Relaxed point defects in MoNb2CN2 (Amm2)

Each is one defect in a periodic cell, named by the atoms that it adds and removes. Nearby atoms may have rearranged, and its site needn't be the most stable one. Unless it was free, the lattice is the bulk crystal's, which may come from another functional.

Cu in place of one Nb atom (C12CuMo12N24Nb23), relaxed in PBEsol:
72
Lattice="-5.6689 -1.4635 -7.591 0 2.927 15.182 0 7.3175 -7.591" pbc="T T T"
N -4.201 5.852 -11.893
Nb -2.92 5.854 -10.098
N -4.201 4.326 -9.213
Mo -2.835 4.38 -7.594
C -4.258 0.005 -6.773
C -4.256 2.927 -6.765
C -1.409 5.85 -6.776
C -4.258 5.855 -6.781
Nb -2.835 2.927 -5.058
Nb -2.835 5.856 -5.072
Nb 0 5.878 -5.059
N -1.467 7.316 -4.302
N -4.261 1.452 -4.187
N -4.256 4.388 -4.193
N -1.409 4.401 -4.187
N -4.239 7.318 -4.185
Nb -2.834 1.467 -2.494
Nb -2.836 4.388 -2.495
Nb 0 4.417 -2.479
Nb -2.749 7.317 -2.508
Cu 0 7.318 -2.477
N -1.43 -0.014 -1.683
N -4.262 2.924 -1.679
N -1.407 2.93 -1.679
N -4.24 5.868 -1.684
N -4.203 0.064 -1.625
N -1.468 5.79 -1.622
Mo -2.835 0.009 -0.008
Mo -2.834 2.928 -0.002
Mo 0 2.927 -0.004
Mo -2.834 5.844 -0.003
Mo 0 5.856 -0.015
C -4.259 1.461 0.822
C -1.411 1.468 0.818
C -4.252 4.393 0.819
C -1.413 4.391 0.826
C -4.26 7.313 0.815
C -1.411 7.318 0.81
Nb 0 1.436 2.534
Nb -2.836 1.461 2.522
Nb -2.834 4.391 2.533
Nb 0 4.383 2.533
Nb -2.834 7.319 2.519
Nb 0 7.318 2.531
N -4.257 2.931 3.398
N -1.408 2.916 3.404
N -4.26 5.865 3.404
N -1.413 5.852 3.398
N -1.43 8.781 3.406
Nb -2.835 2.93 5.097
Nb 0 2.9 5.112
Nb -2.833 5.852 5.096
Nb 0 5.856 5.09
Nb 0 8.782 5.087
N -4.239 1.449 5.908
N -4.262 4.393 5.912
N -1.407 4.388 5.912
N -1.429 7.331 5.907
N -1.466 1.527 5.966
Mo -2.834 1.472 7.583
Mo 0 1.46 7.574
Mo -2.835 4.392 7.589
Mo 0 4.39 7.585
Mo 0 7.323 7.585
Mo 0 10.242 7.585
C -1.41 2.925 8.413
C -1.417 5.856 8.41
Nb -2.833 2.924 10.113
Nb 0 2.927 10.124
Nb 0 5.861 10.125
N -1.412 4.394 10.989
Nb 0 4.389 12.683

Cu in place of one Mo atom (C12CuMo11N24Nb24), relaxed in PBEsol:
72
Lattice="-5.6689 -1.4635 -7.591 0 2.927 15.182 0 7.3175 -7.591" pbc="T T T"
N -4.258 5.853 -11.793
Nb -2.837 5.857 -10.105
N -4.258 4.391 -9.268
Mo -2.835 4.388 -7.589
Cu 0 7.315 -7.43
C -4.256 2.939 -6.773
C -4.243 5.867 -6.782
C -4.209 0.091 -6.746
C -1.459 5.764 -6.745
Nb -2.834 2.928 -5.06
Nb -2.835 5.848 -5.066
Nb 0 5.844 -5.079
N -4.259 1.46 -4.194
N -4.254 4.396 -4.195
N -1.412 4.393 -4.191
N -4.267 7.313 -4.193
N -1.411 7.317 -4.202
Nb -2.838 1.459 -2.514
Nb -2.834 4.391 -2.502
Nb 0 4.382 -2.5
Nb -2.832 7.32 -2.514
Nb 0 7.315 -2.507
N -1.488 -0.001 -1.771
N -4.247 -0.001 -1.67
N -4.259 2.928 -1.675
N -1.413 2.925 -1.672
N -4.255 5.857 -1.673
N -1.411 5.855 -1.677
Mo -2.771 0 -0.015
Mo -2.836 2.931 0.004
Mo 0 2.914 0.007
Mo -2.833 5.851 0.002
Mo 0 5.852 -0.006
C -4.243 1.451 0.81
C -1.459 1.554 0.845
C -4.257 4.38 0.819
C -1.413 4.402 0.818
C -4.21 7.228 0.846
C -1.426 7.33 0.809
Nb -2.834 1.468 2.522
Nb 0 1.471 2.511
Nb -2.835 4.392 2.531
Nb 0 4.391 2.53
Nb -2.834 7.311 2.525
Nb 0 7.326 2.528
N -4.26 2.929 3.397
N -1.41 2.923 3.397
N -4.257 5.856 3.4
N -1.415 5.859 3.396
N -1.402 8.776 3.398
Nb -2.831 2.923 5.077
Nb 0 2.928 5.091
Nb -2.834 5.854 5.089
Nb 0 5.862 5.09
Nb 0 8.809 5.117
N -4.18 1.463 5.82
N -1.421 1.462 5.921
N -4.255 4.388 5.919
N -1.41 4.391 5.916
N -1.414 7.32 5.918
Mo -2.898 1.464 7.576
Mo 0 1.464 7.586
Mo -2.833 4.395 7.595
Mo 0 4.393 7.589
Mo 0 7.331 7.597
C -1.426 2.914 8.401
C -1.412 5.843 8.41
Nb -2.835 2.931 10.113
Nb 0 2.922 10.121
Nb 0 5.852 10.126
N -1.409 4.392 10.988
Nb 0 4.36 12.71

Cu in place of one C atom (C11CuMo12N24Nb24), relaxed in PBEsol:
72
Lattice="-5.6689 -1.4635 -7.591 0 2.927 15.182 0 7.3175 -7.591" pbc="T T T"
Nb -5.66 4.393 -12.653
N -4.252 5.856 -11.76
Nb -2.835 5.855 -10.058
N -4.252 4.357 -9.249
Mo -5.665 1.442 -7.593
Mo -2.753 4.268 -7.616
Cu -4.252 5.853 -6.917
C -4.252 -0.007 -6.765
C -4.252 2.896 -6.782
C -1.402 5.855 -6.779
Nb -2.834 2.924 -5.066
Nb -5.662 -0.003 -5.048
Nb -2.777 5.855 -5.023
N -4.252 1.466 -4.196
N -4.252 4.399 -4.197
N -1.41 4.391 -4.187
N -4.252 7.311 -4.192
N -1.404 7.316 -4.174
Nb -2.832 1.472 -2.51
Nb -5.666 4.387 -2.503
Nb -2.838 4.387 -2.503
Nb -0.001 4.38 -2.506
Nb -5.665 7.321 -2.498
Nb -2.839 7.321 -2.498
Nb 0 7.318 -2.467
N -4.252 0.034 -1.657
N -1.391 0.011 -1.687
N -4.252 2.935 -1.679
N -1.418 2.925 -1.677
N -1.442 5.844 -1.687
N -4.252 5.856 -1.667
Mo -2.753 0.122 -0.023
Mo -5.665 2.946 -0.002
Mo -2.838 2.946 -0.002
Mo -0.082 5.732 -0.025
Mo -5.658 5.857 0
Mo -2.846 5.857 0
Mo -5.658 8.779 0.002
Mo -2.846 8.779 0.002
C -4.252 1.494 0.812
C -1.392 1.495 0.831
C -4.252 4.397 0.819
C -1.442 4.359 0.827
C -4.252 7.319 0.824
C -1.433 7.318 0.812
Nb -2.834 1.465 2.529
Nb -5.662 4.39 2.534
Nb -2.841 4.39 2.534
Nb 0 4.388 2.525
Nb -2.844 7.32 2.529
Nb -0.057 7.319 2.568
N -4.252 2.925 3.393
N -1.418 2.928 3.394
N -4.252 5.852 3.399
N -1.425 5.855 3.404
N -1.431 8.78 3.417
Nb -5.667 2.927 5.085
Nb -2.836 2.927 5.085
Nb -0.002 2.936 5.081
Nb -2.834 5.843 5.085
N -4.252 1.464 5.922
N -1.444 1.475 5.904
N -4.252 4.378 5.914
N -1.417 4.389 5.914
N -1.392 7.308 5.904
Mo -0.081 1.586 7.568
Mo -2.839 4.369 7.589
C -1.443 2.958 8.422
C -1.393 5.822 8.418
Nb -2.841 2.924 10.134
Nb -0.001 2.929 10.12
N -1.417 4.392 10.985

Cu in place of one N atom (C12CuMo12N23Nb24), relaxed in PBEsol:
72
Lattice="-5.6689 -1.4635 -7.591 0 2.927 15.182 0 7.3175 -7.591" pbc="T T T"
Nb -5.662 4.395 -12.639
N -4.248 5.86 -11.789
Nb -5.657 2.932 -10.081
Nb -5.655 5.857 -10.093
Nb -2.842 5.857 -10.093
N -4.248 4.394 -9.262
Mo -5.657 1.453 -7.594
Mo -5.651 4.39 -7.59
Mo -2.846 4.39 -7.59
C -4.248 -0.016 -6.783
C -4.248 2.919 -6.769
C -4.248 5.86 -6.776
C -1.449 5.876 -6.758
Nb -5.66 0.002 -5.07
Nb -5.659 2.918 -5.063
Nb -2.837 2.918 -5.063
Nb -5.66 5.862 -5.068
Nb -2.836 5.862 -5.068
N -4.248 1.456 -4.197
N -4.248 4.382 -4.213
N -1.404 4.386 -4.2
N -1.388 7.333 -4.228
N -4.248 7.353 -4.241
Nb -2.768 7.379 -2.59
Nb -5.662 1.464 -2.499
Nb -2.834 1.464 -2.499
Nb -2.781 4.369 -2.541
N -4.248 0.008 -1.675
N -1.437 0.01 -1.666
N -4.248 2.943 -1.682
N -1.398 2.921 -1.669
N -1.376 5.859 -1.669
Cu -4.248 5.939 -1.542
Mo -5.661 0.006 -0.006
Mo -2.835 0.006 -0.006
Mo -2.827 2.937 -0.005
Mo -5.668 8.761 -0.011
Mo -2.829 8.761 -0.011
Mo -2.739 5.829 0.137
C -4.248 1.474 0.804
C -1.407 1.46 0.803
C -1.375 4.356 0.841
C -4.248 7.292 0.835
C -1.379 7.339 0.834
C -4.248 4.393 0.853
Nb -5.667 1.479 2.502
Nb -2.829 1.479 2.502
Nb -2.834 7.322 2.543
Nb -5.667 4.382 2.554
Nb -2.829 4.382 2.554
N -4.248 2.932 3.396
N -1.408 2.923 3.397
N -1.423 5.849 3.392
N -4.248 5.853 3.413
N -1.439 8.796 3.363
Nb -0.059 8.842 5.002
Nb -5.665 2.929 5.091
Nb -2.831 2.929 5.091
Nb -0.047 5.833 5.051
Nb -2.839 5.859 5.101
N -4.248 1.458 5.895
N -1.39 1.474 5.925
N -4.248 4.382 5.919
N -1.43 4.385 5.922
N -1.452 7.322 5.922
Mo -2.839 4.38 7.588
Mo 0 4.4 7.586
Mo -0.089 7.292 7.727
C -1.42 2.923 8.394
C -1.453 5.82 8.431
Nb -2.836 2.929 10.112
N -1.42 4.387 10.988
